Relaxed structures from a DFT study of Zr on Ga's site at the antiphase boundary on (110) in GaAs (F-43m); after sliding sideways from the ideal structure

They can include metastable forms, forms that only their symmetry keeps from distorting, and reference structures, such as a clean host or a free molecule. Many lattices were held, and may come from another functional. Learned potentials proposed many of the starting structures, and made any amorphous part.

A periodic cell with the fault and a point defect at one site (108 As, 107 Ga and 1 Zr atoms, charge +1), relaxed in r2SCAN:
216
Lattice="0 11.3437 0 -12.0318 0 0 0 0 36.1827" pbc="T T T"
As -4.011 4.422 0.948
As -7.926 4.49 0.949
As -0.096 4.492 0.948
As -8.02 10.078 0.949
As -4.011 10.086 0.949
Zr -10.028 2.973 0.97
Ga -5.974 2.966 0.962
Ga -2.047 2.968 0.962
Ga -10.026 8.663 0.962
Ga -6.011 8.663 0.962
Ga -2.011 8.663 0.962
As -0.001 10.078 0.95
Ga -7.978 0.111 2.977
Ga -4.01 0.147 2.959
Ga -0.042 0.112 2.978
As -6.01 1.575 2.99
As -2.01 1.576 2.99
Ga -4.011 5.821 2.966
Ga -8.005 5.87 3.003
Ga -0.016 5.87 3.002
As -10.027 7.26 2.986
As -5.998 7.266 2.992
As -2.024 7.265 2.992
As -10.026 1.499 3.113
Ga -6.01 3.013 4.999
Ga -2.01 3.014 5
As -8.013 4.431 4.973
As -4.01 4.428 4.968
As -0.008 4.432 4.974
Ga -10.027 8.688 5.001
Ga -6.001 8.683 5.011
Ga -2.019 8.683 5.011
As -8.01 10.083 4.986
As -4.01 10.108 4.972
As -0.011 10.083 4.986
Ga -10.027 3.04 5.064
As -10.026 1.496 6.988
As -6.013 1.499 6.962
As -2.006 1.499 6.963
As -10.026 7.167 6.961
As -6.011 7.164 6.968
As -2.009 7.163 6.968
Ga -8.015 0.044 7.078
Ga -4.01 0.043 7.075
Ga -0.005 0.043 7.079
Ga -8.019 5.715 7.079
Ga -4.011 5.705 7.077
Ga -0.001 5.714 7.08
Ga -8.02 4.211 8.968
Ga -4.009 4.207 8.966
Ga 0.001 4.21 8.969
Ga -8.021 9.881 8.965
Ga -4.01 9.884 8.964
Ga 0 9.88 8.966
As -10.026 2.759 9.083
As -6.016 2.756 9.065
As -2.004 2.756 9.066
As -10.026 8.428 9.063
As -6.014 8.429 9.066
As -2.007 8.429 9.066
Ga -10.025 1.23 11.045
Ga -6.015 1.233 11.035
Ga -2.003 1.233 11.036
Ga -10.025 6.906 11.034
Ga -6.013 6.906 11.035
Ga -2.004 6.906 11.036
As -8.019 5.498 11.056
As -4.009 5.497 11.054
As 0.001 5.498 11.056
As -12.031 11.167 11.056
As -8.019 11.167 11.055
As -4.009 11.169 11.055
As -10.024 2.676 13.032
As -6.013 2.676 13.027
As -2.003 2.676 13.027
As -10.024 8.348 13.027
As -6.013 8.347 13.028
As -2.004 8.348 13.028
Ga -12.029 4.091 13.058
Ga -8.019 4.091 13.058
Ga -4.008 4.091 13.057
Ga -12.03 9.762 13.059
Ga -8.018 9.762 13.058
Ga -4.009 9.763 13.058
Ga -10.023 1.253 15.043
Ga -6.013 1.254 15.039
Ga -2.002 1.254 15.04
As -8.018 5.51 15.05
As -4.007 5.511 15.05
Ga -10.023 6.925 15.04
Ga -6.013 6.925 15.04
Ga -2.002 6.926 15.041
As -8.018 11.182 15.05
As -4.007 11.184 15.05
As -12.029 5.511 15.05
As -12.029 11.183 15.05
As -10.023 2.673 17.048
As -6.012 2.674 17.045
As -2.001 2.674 17.046
Ga -12.027 4.089 17.047
Ga -8.018 4.089 17.047
Ga -4.007 4.089 17.047
As -10.023 8.345 17.046
As -6.012 8.346 17.045
As -2.002 8.346 17.046
Ga -12.028 9.761 17.047
Ga -8.018 9.761 17.047
Ga -4.007 9.762 17.047
As -12.029 5.51 19.041
As -8.017 5.51 19.042
As -4.007 5.51 19.041
As -12.028 11.182 19.042
As -8.017 11.181 19.042
As -4.007 11.182 19.042
Ga -10.023 1.252 19.054
Ga -6.013 1.253 19.052
Ga -2.002 1.253 19.054
Ga -10.023 6.925 19.054
Ga -6.012 6.925 19.052
Ga -2.002 6.925 19.054
Ga -12.03 4.09 21.034
Ga -8.019 4.089 21.035
Ga -4.009 4.09 21.035
Ga -12.03 9.761 21.035
Ga -8.019 9.761 21.036
Ga -4.009 9.762 21.035
As -10.024 2.675 21.062
As -6.014 2.674 21.063
As -2.003 2.675 21.063
As -10.024 8.347 21.064
As -6.014 8.346 21.063
As -2.004 8.347 21.063
As -8.021 5.496 23.035
As -4.01 5.495 23.035
As 0 5.496 23.035
As -8.021 11.167 23.036
As -4.01 11.168 23.036
As 0.001 11.168 23.036
Ga -10.026 1.233 23.056
Ga -6.016 1.233 23.058
Ga -2.005 1.233 23.058
Ga -10.026 6.904 23.058
Ga -6.015 6.904 23.058
Ga -2.005 6.904 23.058
As -10.027 2.758 25.02
As -6.017 2.757 25.025
As -2.006 2.757 25.025
As -10.027 8.428 25.024
As -6.016 8.428 25.023
As -2.006 8.428 25.023
Ga -8.021 4.211 25.127
Ga -4.011 4.21 25.128
Ga -0.001 4.211 25.127
Ga -8.021 9.881 25.127
Ga -4.011 9.882 25.127
Ga -0.001 9.881 25.127
Ga -8.021 0.042 27.014
Ga -4.012 0.043 27.015
Ga -0.002 0.042 27.014
Ga -8.022 5.717 27.014
Ga -4.012 5.715 27.014
Ga -0.002 5.716 27.013
As -10.028 1.496 27.118
As -6.017 1.497 27.126
As -2.006 1.496 27.126
As -10.028 7.17 27.127
As -6.016 7.17 27.125
As -2.007 7.169 27.125
Ga -10.028 3.025 29.066
Ga -6.018 3.02 29.083
Ga -2.006 3.019 29.083
As -8.022 4.431 29.113
As -4.012 4.426 29.113
As -0.003 4.431 29.113
Ga -10.028 8.692 29.086
Ga -6.016 8.693 29.084
Ga -2.009 8.692 29.083
As -8.022 10.101 29.115
As -4.012 10.103 29.116
As -0.002 10.101 29.115
Ga -8.018 0.164 31.108
Ga -4.012 0.165 31.11
Ga -0.007 0.163 31.109
As -10.028 1.575 31.063
As -6.016 1.581 31.09
As -2.008 1.581 31.091
Ga -8.022 5.836 31.107
Ga -4.012 5.826 31.109
Ga -0.003 5.836 31.107
As -6.013 7.246 31.085
As -2.011 7.247 31.085
As -10.029 7.25 31.091
Ga -10.028 3.015 33.039
Ga -6.012 2.994 33.098
Ga -2.011 2.994 33.099
As -8.016 4.416 33.113
As -4.012 4.414 33.118
As -0.008 4.417 33.113
Ga -10.028 8.667 33.098
Ga -6.003 8.664 33.087
Ga -2.021 8.665 33.087
As -8.013 10.07 33.1
As -4.012 10.094 33.113
As -0.011 10.07 33.101
As -10.027 1.505 35.01
Ga -7.98 0.113 35.104
Ga -4.011 0.149 35.122
Ga -0.042 0.113 35.105
As -6.012 1.577 35.118
As -2.01 1.577 35.119
Ga -4.013 5.824 35.114
Ga -8.007 5.87 35.079
Ga -0.018 5.871 35.079
As -10.028 7.261 35.123
As -6 7.268 35.116
As -2.024 7.268 35.116

A periodic cell with the fault and a point defect at one site (108 As, 107 Ga and 1 Zr atoms, charge +1), relaxed in r2SCAN:
216
Lattice="0 11.3437 0 -12.0318 0 0 0 0 36.1827" pbc="T T T"
As -8.023 4.413 0.946
As -4.012 4.413 0.946
As -0.002 4.413 0.944
As -8.023 10.085 0.946
As -4.012 10.085 0.946
As -0.002 10.085 0.945
Ga -10.028 2.998 0.956
Ga -6.017 2.998 0.958
Ga -2.007 2.998 0.957
Ga -10.028 8.67 0.957
Ga -6.017 8.669 0.958
Ga -2.007 8.67 0.957
Ga -8.022 0.161 2.939
Ga -4.011 0.16 2.939
Ga -0.001 0.161 2.939
Ga -8.022 5.832 2.939
Ga -4.011 5.832 2.939
Ga -0.001 5.833 2.937
As -10.027 1.576 2.967
As -6.016 1.576 2.968
As -2.006 1.575 2.968
As -10.027 7.248 2.968
As -6.016 7.247 2.968
As -2.006 7.247 2.968
As -8.02 4.426 4.941
As -4.01 4.426 4.941
As 0.001 4.425 4.936
As -8.02 10.098 4.94
As -4.01 10.098 4.94
As 0.001 10.098 4.94
Ga -10.025 3.017 4.961
Ga -6.015 3.017 4.963
Ga -2.005 3.017 4.962
Ga -10.025 8.69 4.962
Ga -6.015 8.688 4.962
Ga -2.005 8.69 4.962
As -10.024 1.493 6.929
As -6.014 1.495 6.93
As -2.003 1.492 6.928
As -10.024 7.168 6.93
As -6.014 7.166 6.93
As -2.004 7.168 6.93
Ga -12.03 0.04 7.031
Ga -8.019 0.04 7.03
Ga -4.009 0.04 7.03
Ga -12.03 5.715 7.024
Ga -8.02 5.714 7.031
Ga -4.008 5.713 7.031
Ga -12.029 4.205 8.904
Ga -8.02 4.21 8.919
Ga -4.006 4.21 8.919
Ga -12.029 9.882 8.921
Ga -8.017 9.881 8.919
Ga -4.01 9.881 8.919
As -10.024 2.755 9.028
As -6.013 2.759 9.029
As -2.003 2.754 9.028
As -10.024 8.428 9.032
As -6.013 8.425 9.032
As -2.003 8.428 9.032
Ga -10.022 1.233 10.987
Ga -6.013 1.242 10.989
Ga -2.003 1.233 10.987
As -12.029 5.501 10.998
As -8.018 5.493 11.022
As -4.007 5.493 11.022
Ga -10.018 6.906 10.989
Ga -6.012 6.902 10.989
Ga -2.007 6.906 10.989
As -12.028 11.169 11.022
As -8.013 11.173 11.017
As -4.012 11.173 11.017
As -10.015 2.674 12.996
As -6.012 2.678 13
As -2.008 2.674 12.996
Ga -12.028 4.077 12.97
Ga -8.013 4.098 13.022
Ga -4.011 4.098 13.022
As -6.012 8.338 12.995
As -10.013 8.365 12.984
As -2.011 8.366 12.984
Ga -12.028 9.769 13.021
Ga -8.001 9.769 13.009
Ga -4.023 9.769 13.009
As -12.03 5.596 14.928
Ga -10.002 1.217 14.974
Ga -2.018 1.218 14.975
Ga -6.011 1.268 15.011
As -8.014 5.515 15.028
As -4.011 5.515 15.028
Ga -6.012 6.941 15.019
Ga -9.98 6.98 15.003
Ga -2.047 6.982 15.003
As -12.027 11.175 15.032
As -7.996 11.166 15.024
As -4.024 11.167 15.024
As -9.916 2.587 17.042
As -2.104 2.592 17.042
As -6.011 2.669 17.041
Zr -12.025 4.097 17.042
Ga -7.975 4.122 17.041
Ga -4.048 4.124 17.041
As -6.011 8.346 17.041
As -10.019 8.359 17.041
As -2.005 8.36 17.042
Ga -12.027 9.773 17.042
Ga -8.01 9.773 17.042
Ga -4.014 9.774 17.042
Ga -10.004 1.216 19.11
Ga -2.02 1.218 19.109
Ga -6.012 1.269 19.073
As -8.013 5.515 19.054
As -4.012 5.516 19.054
Ga -6.013 6.942 19.064
Ga -9.979 6.981 19.081
Ga -2.047 6.982 19.081
As -12.028 11.175 19.051
As -7.997 11.167 19.059
As -4.026 11.168 19.059
As -12.029 5.598 19.154
As -10.017 2.675 21.086
As -6.013 2.679 21.082
As -2.009 2.675 21.086
Ga -12.029 4.078 21.112
Ga -8.014 4.098 21.06
Ga -4.012 4.098 21.06
As -6.013 8.339 21.088
As -10.014 8.366 21.099
As -2.013 8.366 21.099
Ga -12.029 9.769 21.063
Ga -8.002 9.77 21.074
Ga -4.024 9.77 21.074
Ga -10.024 1.233 23.096
Ga -6.014 1.243 23.094
Ga -2.005 1.234 23.096
As -12.03 5.501 23.084
As -8.019 5.493 23.06
As -4.009 5.493 23.061
Ga -10.019 6.906 23.093
Ga -6.014 6.902 23.093
Ga -2.01 6.906 23.093
As -12.03 11.17 23.06
As -8.015 11.173 23.066
As -4.014 11.174 23.066
As -10.025 2.755 25.054
As -6.015 2.759 25.054
As -2.005 2.755 25.054
As -10.025 8.429 25.051
As -6.015 8.425 25.051
As -2.006 8.429 25.05
Ga -8.021 4.211 25.164
Ga -4.009 4.211 25.164
Ga 0.001 4.206 25.178
Ga -8.018 9.882 25.164
Ga -4.012 9.882 25.164
Ga 0.001 9.882 25.161
Ga -8.021 0.041 27.052
Ga -4.011 0.041 27.051
Ga 0 0.04 27.05
Ga -8.022 5.715 27.051
Ga -4.01 5.715 27.051
Ga 0 5.717 27.058
As -10.026 1.493 27.154
As -6.016 1.495 27.153
As -2.005 1.493 27.154
As -10.026 7.169 27.152
As -6.016 7.167 27.153
As -2.006 7.169 27.152
Ga -10.027 3.018 29.121
Ga -6.017 3.018 29.12
Ga -2.007 3.018 29.121
As -8.022 4.427 29.141
As -4.012 4.427 29.141
As -0.001 4.427 29.145
Ga -10.027 8.691 29.121
Ga -6.017 8.69 29.121
Ga -2.007 8.691 29.121
As -8.022 10.099 29.143
As -4.012 10.099 29.142
As -0.001 10.099 29.142
Ga -8.023 0.161 31.143
Ga -4.013 0.161 31.144
Ga -0.002 0.162 31.143
As -10.029 1.576 31.114
As -6.018 1.576 31.114
As -2.007 1.576 31.114
Ga -8.023 5.833 31.143
Ga -4.012 5.833 31.143
Ga -0.002 5.834 31.145
As -10.028 7.248 31.114
As -6.018 7.247 31.114
As -2.007 7.248 31.114
Ga -10.029 2.999 33.125
Ga -6.018 2.998 33.126
Ga -2.008 2.999 33.125
As -8.024 4.413 33.136
As -4.013 4.413 33.136
As -0.003 4.414 33.137
Ga -10.029 8.671 33.125
Ga -6.018 8.669 33.126
Ga -2.008 8.671 33.125
As -8.023 10.085 33.136
As -4.014 10.085 33.136
As -0.003 10.086 33.136
Ga -8.023 0.162 35.132
Ga -4.013 0.162 35.132
Ga -0.002 0.163 35.132
As -10.029 1.578 35.132
As -6.018 1.578 35.133
As -2.008 1.578 35.132
Ga -8.024 5.834 35.132
Ga -4.012 5.834 35.132
Ga -0.002 5.835 35.132
As -6.018 7.249 35.133
As -10.029 7.251 35.132
As -2.008 7.251 35.132
